Relaxed structures: P-3m1 SiTe2(0001) on F-43m ZnS(110)

10 cells of SiTe2(0001) on 6 of ZnS(110), with [1-100] along [1-1-2]; the film is strained by +0.3% and −1.7% in the plane and +1.0% along its normal. The learned potential PET-MAD placed the film on the substrate, for up to three pairs of terminations. DFT then relaxed up to 6 Å on each side of the interface, with the rest of the substrate held and the rest of the film rigid, and the same atoms of each slab alone.

The interface (60 S, 20 Si, 40 Te and 60 Zn atoms), relaxed in r2SCAN+rVV10:
180
Lattice="3.7975 5.3705 0 -15.19 10.7409 0 0 0 44.8" pbc="T T F"
S -3.799 4.121 7.139
S -0.002 4.121 7.139
S -11.394 9.491 7.139
S -7.597 9.491 7.139
S -3.799 9.491 7.139
S -11.394 14.861 7.139
Zn -1.902 3.068 7.704
Zn 1.896 3.067 7.704
Zn -9.497 8.438 7.704
Zn -5.699 8.438 7.704
Zn -1.902 8.438 7.704
Zn -9.497 13.809 7.704
Zn -3.796 5.366 9.079
Zn 0.002 5.366 9.079
Zn -11.391 10.737 9.079
Zn -7.593 10.737 9.079
Zn -3.796 10.737 9.079
Zn -11.391 16.107 9.079
S -1.898 1.343 9.18
S -9.493 6.714 9.18
S -5.695 6.714 9.18
S -1.898 6.714 9.18
S -13.29 12.084 9.18
S -9.493 12.084 9.18
S -3.796 4.047 11.037
S 0.001 4.047 11.037
S -11.391 9.418 11.037
S -7.594 9.418 11.037
S -3.796 9.418 11.037
S -11.391 14.788 11.037
Zn -1.898 2.696 11.087
Zn 1.9 2.696 11.087
Zn -9.493 8.066 11.087
Zn -5.695 8.066 11.087
Zn -1.898 8.066 11.087
Zn -9.493 13.437 11.087
Zn 0 0 12.957
S -1.899 1.343 12.957
Zn -7.595 5.37 12.957
Zn -3.798 5.371 12.957
Zn 0 5.37 12.957
S -9.494 6.713 12.957
S -5.696 6.713 12.957
S -1.899 6.713 12.957
Zn -11.393 10.741 12.957
Zn -7.595 10.741 12.957
S -13.291 12.084 12.957
S -9.494 12.084 12.957
Zn -1.899 2.685 14.856
Zn 1.899 2.685 14.856
S -3.798 4.028 14.856
S 0 4.028 14.856
Zn -9.494 8.056 14.856
Zn -5.696 8.056 14.856
Zn -1.899 8.056 14.856
S -11.393 9.398 14.856
S -7.595 9.398 14.856
S -3.798 9.398 14.856
Zn -9.494 13.426 14.856
S -11.393 14.769 14.856
Zn 0 0 16.755
S -1.899 1.343 16.755
Zn -7.595 5.37 16.755
Zn -3.798 5.371 16.755
Zn 0 5.37 16.755
S -9.494 6.713 16.755
S -5.696 6.713 16.755
S -1.899 6.713 16.755
Zn -11.393 10.741 16.755
Zn -7.595 10.741 16.755
S -13.291 12.084 16.755
S -9.494 12.084 16.755
Zn -1.899 2.685 18.654
Zn 1.899 2.685 18.654
S -3.798 4.028 18.654
S 0 4.028 18.654
Zn -9.494 8.056 18.654
Zn -5.696 8.056 18.654
Zn -1.899 8.056 18.654
S -11.393 9.398 18.654
S -7.595 9.398 18.654
S -3.798 9.398 18.654
Zn -9.494 13.426 18.654
S -11.393 14.769 18.654
Zn 0.002 0.013 20.532
Zn -7.599 5.38 20.531
Zn -3.798 5.382 20.53
Zn 0 5.38 20.531
Zn -7.597 10.746 20.537
Zn -11.394 10.756 20.529
S -1.9 1.358 20.564
S -9.498 6.727 20.561
S -5.7 6.728 20.569
S -1.899 6.73 20.562
S -13.291 12.106 20.568
S -9.492 12.1 20.566
S -3.794 4.028 22.437
S 0 4.024 22.436
S -11.397 9.403 22.435
S -7.603 9.388 22.441
S -3.809 9.388 22.433
S -11.384 14.77 22.437
Zn -1.896 2.673 22.519
Zn -9.508 8.047 22.509
Zn -5.708 8.038 22.532
Zn -1.899 8.057 22.508
Zn -13.283 13.425 22.524
Zn -9.491 13.416 22.52
Zn -7.613 5.715 23.942
Zn -3.801 5.727 23.948
Zn -0.004 5.722 23.946
Zn 0.019 0.345 23.963
Zn -11.39 11.091 23.957
Zn -7.607 11.066 23.977
S -9.511 6.807 24.447
S -1.891 1.42 24.454
S -5.712 6.788 24.475
S -1.9 6.823 24.451
S -13.281 12.191 24.47
S -9.492 12.182 24.465
Te -11.434 8.779 27.677
Te -7.968 10.347 27.702
Te -11.121 12.538 27.749
Te 1.018 3.924 27.849
Te -8.32 6.577 27.81
Te -14.566 10.886 27.795
Te -2.404 2.313 27.943
Te -5.343 4.418 27.905
Te -4.93 8.203 27.863
Te -1.983 6.015 27.967
Si -9.284 8.582 29.316
Si -12.339 10.706 29.336
Si -8.919 12.337 29.277
Si -5.855 10.185 29.409
Si -11.974 14.459 29.419
Si -0.211 2.106 29.483
Si -6.251 6.422 29.489
Si -3.23 4.252 29.602
Si 0.176 5.856 29.563
Si -2.846 8.033 29.55
Te -10.167 10.548 30.93
Te -6.786 12.181 30.944
Te -7.174 8.428 31.027
Te -13.216 12.633 31.029
Te -9.775 14.269 30.969
Te 2.358 5.652 31.103
Te -3.751 10.029 31.113
Te -1.058 4.041 31.174
Te -4.147 6.246 31.157
Te -0.72 7.823 31.188
Te -2.346 2.297 34.567
Te 1.071 3.908 34.567
Te -5.384 4.445 34.567
Te -1.967 6.056 34.567
Te -8.422 6.593 34.567
Te -5.005 8.205 34.567
Te -11.46 8.742 34.567
Te -8.043 10.353 34.567
Te -14.498 10.89 34.567
Te -11.081 12.501 34.567
Si -0.194 2.126 36.201
Si -3.232 4.274 36.201
Si 0.186 5.885 36.201
Si -6.27 6.422 36.201
Si -2.852 8.034 36.201
Si -9.308 8.571 36.201
Si -5.89 10.182 36.201
Si -12.346 10.719 36.201
Si -8.928 12.33 36.201
Si -11.966 14.478 36.201
Te -1.075 4.101 37.825
Te 2.342 5.712 37.825
Te -4.113 6.249 37.825
Te -0.696 7.86 37.825
Te -7.151 8.397 37.825
Te -3.734 10.009 37.825
Te -10.189 10.546 37.825
Te -6.772 12.157 37.825
Te -13.227 12.694 37.825
Te -9.81 14.305 37.825

The strained slab of P-3m1 SiTe2(0001) alone (20 Si and 40 Te atoms), relaxed in r2SCAN+rVV10:
60
Lattice="3.7975 5.3705 0 -15.19 10.7409 0 0 0 23.04" pbc="T T F"
Te -2.336 2.295 6.533
Te 1.082 3.906 6.533
Te -5.374 4.443 6.533
Te -1.956 6.054 6.533
Te -8.412 6.591 6.533
Te -4.994 8.202 6.533
Te -11.45 8.739 6.533
Te -8.032 10.351 6.533
Te -14.488 10.888 6.533
Te -11.07 12.499 6.533
Si -0.185 2.115 8.155
Si -3.223 4.263 8.155
Si 0.194 5.874 8.155
Si -6.261 6.412 8.155
Si -2.844 8.023 8.155
Si -9.299 8.56 8.155
Si -5.882 10.171 8.155
Si -12.337 10.708 8.155
Si -8.919 12.319 8.155
Si -11.957 14.467 8.155
Te -1.07 4.085 9.769
Te 2.348 5.696 9.769
Te -4.108 6.233 9.769
Te -0.69 7.845 9.769
Te -7.146 8.382 9.769
Te -3.728 9.993 9.769
Te -10.184 10.53 9.769
Te -6.766 12.141 9.769
Te -13.222 12.678 9.769
Te -9.804 14.289 9.769
Te -2.347 2.292 13.189
Te 1.07 3.903 13.189
Te -5.385 4.44 13.189
Te -1.968 6.051 13.189
Te -8.423 6.588 13.189
Te -5.006 8.199 13.189
Te -11.461 8.736 13.189
Te -8.044 10.348 13.189
Te -14.499 10.885 13.189
Te -11.082 12.496 13.189
Si -0.195 2.121 14.823
Si -3.233 4.269 14.823
Si 0.185 5.88 14.823
Si -6.271 6.417 14.823
Si -2.853 8.028 14.823
Si -9.309 8.565 14.823
Si -5.891 10.176 14.823
Si -12.347 10.713 14.823
Si -8.929 12.325 14.823
Si -11.967 14.473 14.823
Te -1.076 4.096 16.447
Te 2.341 5.707 16.447
Te -4.114 6.244 16.447
Te -0.697 7.855 16.447
Te -7.152 8.392 16.447
Te -3.735 10.003 16.447
Te -10.19 10.54 16.447
Te -6.773 12.151 16.447
Te -13.228 12.689 16.447
Te -9.811 14.3 16.447
